Relaxed point defects in Sc2C (P-3m1)

Each is one defect in a periodic cell, named by the atoms that it adds and removes. Nearby atoms may have rearranged, and its site needn't be the most stable one. Unless it was free, the lattice is the bulk crystal's, which may come from another functional.

Na in place of one Sc atom (C18NaSc35, net moment 1.5 μB), relaxed in r2SCAN:
54
Lattice="5.0069 -8.6723 0 -10.0139 0 0 -15.0208 8.6723 -11.2229" pbc="T T T"
C -16.691 0.01 -11.207
C -13.334 0.01 -11.207
C -20.019 5.774 -11.207
Sc -16.679 1.969 -10.041
Sc -13.346 1.969 -10.041
Sc -21.723 4.805 -10.041
Sc -18.317 4.805 -10.041
Sc -15.013 4.822 -10.024
Sc -23.389 7.692 -10.041
Sc -20.02 7.713 -9.996
Sc -16.65 7.692 -10.041
Na -10.005 1.932 -9.787
Sc -13.357 -1.923 -6.822
Sc -10.013 -1.925 -6.829
Sc -6.668 -1.922 -6.822
Sc -15.02 0.957 -6.822
Sc -11.703 0.953 -6.775
Sc -8.323 0.952 -6.775
Sc -16.69 3.855 -6.829
Sc -13.35 3.855 -6.829
Sc -10.013 3.88 -6.775
C -11.684 -2.888 -5.622
C -8.342 -2.889 -5.622
C -5.006 -2.889 -5.596
C -13.352 0.001 -5.596
C -10.013 0.007 -5.607
C -6.674 0 -5.596
C -15.02 2.889 -5.622
C -11.677 2.889 -5.607
C -8.349 2.889 -5.607
Sc -10.013 -3.853 -4.382
Sc -6.682 -3.844 -4.364
Sc -3.329 -3.844 -4.364
Sc -11.686 -0.974 -4.364
Sc -8.34 -0.974 -4.364
Sc -13.363 1.93 -4.364
Sc -10.013 1.928 -4.35
Sc -6.663 1.93 -4.364
Sc -5.006 -0.962 -4.348
Sc -8.359 -4.801 -1.276
Sc -1.638 -4.801 -1.276
Sc -10.006 -1.949 -1.276
Sc -6.631 -7.683 -1.186
Sc -3.366 -7.684 -1.187
Sc 0.008 -7.71 -1.234
Sc -4.999 -4.856 -1.187
Sc -6.663 -1.921 -1.234
Sc -3.334 -1.92 -1.234
C -6.777 -5.713 -0.084
C -3.219 -5.713 -0.086
C -10.005 -0.123 -0.084
C 0.009 -5.781 -0.02
C -8.334 -2.885 -0.02
C -1.663 -2.885 -0.02

Na in place of one C atom (C17NaSc36, net moment 1.1 μB), relaxed in r2SCAN:
54
Lattice="5.0069 -8.6723 0 -10.0139 0 0 -15.0208 8.6723 -11.2229" pbc="T T T"
Na -19.599 0.251 -11.16
C -11.705 2.837 -11.207
C -15.056 2.871 -11.183
C -13.409 5.789 -11.207
Sc -16.758 1.888 -10
Sc -13.376 1.895 -9.978
Sc -18.394 4.819 -10.005
Sc -15.061 4.814 -9.977
Sc -11.705 4.805 -9.999
Sc -20.045 7.678 -10.005
Sc -16.902 7.586 -9.886
Sc -10.093 2.328 -9.722
Sc -13.045 7.441 -9.724
Sc -15.003 0.96 -6.855
Sc -16.684 3.871 -6.855
Sc -13.34 -1.921 -6.824
Sc -9.991 -1.925 -6.835
Sc -6.647 -1.926 -6.806
Sc -11.669 0.982 -6.835
Sc -8.332 0.971 -6.849
Sc -13.318 3.873 -6.845
Sc -9.998 3.879 -6.806
C -11.668 -2.886 -5.614
C -8.324 -2.885 -5.597
C -4.986 -2.879 -5.593
C -13.339 0.01 -5.614
C -10 0.007 -5.612
C -6.652 0.01 -5.623
C -14.998 2.903 -5.629
C -11.668 2.905 -5.597
C -8.324 2.906 -5.623
Sc -9.996 -3.852 -4.398
Sc -6.669 -3.851 -4.363
Sc -3.308 -3.857 -4.373
Sc -11.674 -0.959 -4.387
Sc -8.323 -0.946 -4.384
Sc -4.994 -0.937 -4.373
Sc -13.34 1.941 -4.398
Sc -9.988 1.937 -4.384
Sc -6.641 1.947 -4.43
Sc -7.957 1.187 -1.575
Sc -0.054 -2.183 -1.364
Sc -1.919 1.046 -1.365
Sc -0.003 -7.719 -1.223
Sc -5.044 -4.871 -1.234
Sc -1.679 -4.815 -1.223
Sc 1.623 -4.844 -1.222
Sc -6.74 -1.933 -1.235
Sc -3.365 -1.942 -1.247
C -3.409 -5.865 -0.012
C -5.042 -2.911 -0.043
C -1.702 -2.899 -0.002
C -6.783 -0.02 -0.012
C -3.361 -0.024 -0.002
